Relaxed crystal structures

Zn4Se3S (P-43m), relaxed in HSE06:
{"group": "P-43m", "cell": {"a": 5.631}, "sites": [["Zn", "4e", 0.2434, 0.2434, 0.2434], ["Se", "3c", 0, 0.5, 0.5], ["S", "1a", 0, 0, 0]]}

K4SeS (P4/mmm), relaxed in HSE06:
{"group": "P4/mmm", "cell": {"a": 5.345, "c": 7.571}, "sites": [["K", "4i", 0, 0.5, 0.2433], ["S", "1a", 0, 0, 0], ["Se", "1d", 0.5, 0.5, 0.5]]}

Cs2Li2SeS (Pmma), relaxed in HSE06:
{"group": "Pmma", "cell": {"a": 6.478, "b": 6.479, "c": 7.943}, "sites": [["Li", "4g", 0, 0.2363, 0], ["S", "2e", 0.25, 0, 0.1551], ["Se", "2f", 0.25, 0.5, 0.8342], ["Cs", "2e", 0.25, 0, 0.6607], ["Cs", "2f", 0.25, 0.5, 0.3312]]}

Cs2Li4Se2S (I4/mmm), relaxed in HSE06:
{"group": "I4/mmm", "cell": {"a": 4.394, "c": 22.974}, "sites": [["S", "2a", 0, 0, 0], ["Li", "8g", 0, 0.5, 0.0593], ["Se", "4e", 0, 0, 0.3785], ["Cs", "4e", 0, 0, 0.1882]]}

Cs2Li8Se3S2 (I4/mmm), relaxed in HSE06:
{"group": "I4/mmm", "cell": {"a": 4.262, "c": 35.41}, "sites": [["Se", "2a", 0, 0, 0], ["Li", "8g", 0, 0.5, 0.0418], ["S", "4e", 0, 0, 0.419], ["Li", "8g", 0, 0.5, 0.12], ["Se", "4e", 0, 0, 0.1614], ["Cs", "4e", 0, 0, 0.2929]]}

CsKLi4Se2S (P4/nmm), relaxed in HSE06:
{"group": "P4/nmm", "origin": 2, "cell": {"a": 4.349, "c": 21.836}, "sites": [["Cs", "2c", 0.25, 0.25, 0.0659], ["Se", "2c", 0.25, 0.25, 0.8626], ["Li", "4f", 0.75, 0.25, 0.2034], ["S", "2c", 0.25, 0.25, 0.266], ["Li", "4f", 0.75, 0.25, 0.3284], ["Se", "2c", 0.25, 0.25, 0.6049], ["K", "2c", 0.25, 0.25, 0.4462]]}

Cs2Mg2Se2S (I4/mmm), relaxed in HSE06:
{"group": "I4/mmm", "cell": {"a": 4.78, "c": 18.535}, "sites": [["Cs", "4e", 0, 0, 0.1775], ["Mg", "4c", 0, 0.5, 0], ["Se", "4e", 0, 0, 0.4009], ["S", "2a", 0, 0, 0]]}

K2Mg2Se2S (I-4m2), relaxed in HSE06:
{"group": "I-4m2", "cell": {"a": 4.356, "c": 19.878}, "sites": [["S", "2a", 0, 0, 0], ["Mg", "4f", 0, 0.5, 0.0593], ["Se", "4e", 0, 0, 0.3643], ["K", "4e", 0, 0, 0.1901]]}

CsKLi4Se2S (P4/nmm), relaxed in HSEsol:
{"group": "P4/nmm", "origin": 2, "cell": {"a": 4.311, "c": 21.395}, "sites": [["Cs", "2c", 0.25, 0.25, 0.0616], ["Se", "2c", 0.25, 0.25, 0.8667], ["Li", "4f", 0.75, 0.25, 0.2004], ["S", "2c", 0.25, 0.25, 0.2637], ["Li", "4f", 0.75, 0.25, 0.327], ["Se", "2c", 0.25, 0.25, 0.6053], ["K", "2c", 0.25, 0.25, 0.4461]]}

CsKLi4Se2S (C2/m), relaxed in HSE06:
{"group": "C2/m", "cell": {"a": 22.528, "b": 4.349, "c": 8.714, "beta": 100.38}, "sites": [["S", "4i", -0.0009, 0, 0.2495], ["Cs", "4i", 0.1972, 0, 0.837], ["K", "4i", 0.1754, 0, 0.3357], ["Se", "4i", 0.6272, 0, 0.0639], ["Se", "4i", 0.6267, 0, 0.5543], ["Li", "4i", 0.0619, 0, 0.0271], ["Li", "4i", 0.0613, 0, 0.5303], ["Li", "4i", 0.5595, 0, 0.277], ["Li", "4i", 0.5636, 0, 0.7804]]}

CsKLi4Se2S (P4/nmm), relaxed in HSE06:
{"group": "P4/nmm", "origin": 2, "cell": {"a": 4.346, "c": 22.099}, "sites": [["Li", "2a", 0.75, 0.25, 0], ["Se", "2c", 0.25, 0.25, 0.0648], ["Cs", "2c", 0.25, 0.25, 0.8657], ["K", "2c", 0.25, 0.25, 0.2589], ["Se", "2c", 0.25, 0.25, 0.6899], ["Li", "4f", 0.75, 0.25, 0.3761], ["S", "2c", 0.25, 0.25, 0.4377], ["Li", "2b", 0.75, 0.25, 0.5]]}
